Relaxed surfaces of CNZr4 (Imma)

Miller indices refer to the conventional cell with roughly a = 6.6 Å, b = 6.6 Å, c = 9.3 Å. A slab's termination, or an adsorbate's site, needn't be the most stable one. Unless it was free, the lattice is the bulk crystal's, which may come from another functional.

A (110) slab (4 C, 4 N and 16 Zr atoms, net moment 1.9 μB), relaxed in r2SCAN:
24
Lattice="6.5822 0 0 -0.0269 6.5821 0 0 0 22.12" pbc="T T F"
C 3.259 3.308 7.478
N 6.563 3.307 7.51
Zr 1.608 1.769 7.691
Zr 4.921 1.769 7.669
Zr 1.603 4.843 7.653
Zr 4.919 4.832 7.673
Zr 0.056 0.019 9.918
Zr 3.19 0.027 9.938
N 1.627 1.666 9.922
Zr 0.026 3.289 9.864
Zr 3.232 3.297 9.854
C 1.615 4.94 9.916
N 3.28 0.02 12.198
C 6.554 0.021 12.204
Zr 1.635 1.576 12.182
Zr 1.613 5.024 12.202
Zr 4.904 1.631 12.265
Zr 4.883 5.008 12.256
Zr 3.383 0.001 14.429
Zr 6.433 3.324 14.447
Zr 6.457 0.009 14.467
Zr 3.37 3.314 14.451
C 4.915 1.658 14.642
N 4.901 4.962 14.61

A (110) slab with O added as an adsorbate (4 C, 4 N, 1 O and 16 Zr atoms, net moment 1.7 μB), relaxed in r2SCAN with the first 12 atoms held:
25
Lattice="6.5822 0 0 -0.0269 6.5821 0 0 0 22.12" pbc="T T F"
C 3.259 3.308 6.228
N 6.563 3.307 6.26
Zr 1.608 1.769 6.441
Zr 4.921 1.769 6.419
Zr 1.603 4.843 6.403
Zr 4.919 4.832 6.423
Zr 0.026 3.289 8.614
Zr 3.232 3.297 8.604
Zr 0.056 0.019 8.668
Zr 3.19 0.027 8.688
N 1.627 1.666 8.672
C 1.615 4.94 8.666
Zr 1.632 1.579 10.943
Zr 1.616 5.023 10.934
N 3.277 0.028 10.957
C 6.558 0.024 10.961
Zr 4.906 1.646 10.98
Zr 4.884 5.016 10.986
Zr 3.357 0.045 13.153
Zr 6.484 0.051 13.187
Zr 3.35 3.282 13.159
Zr 6.458 3.286 13.153
O 1.63 1.646 13.299
N 4.898 4.957 13.33
C 4.915 1.658 13.362
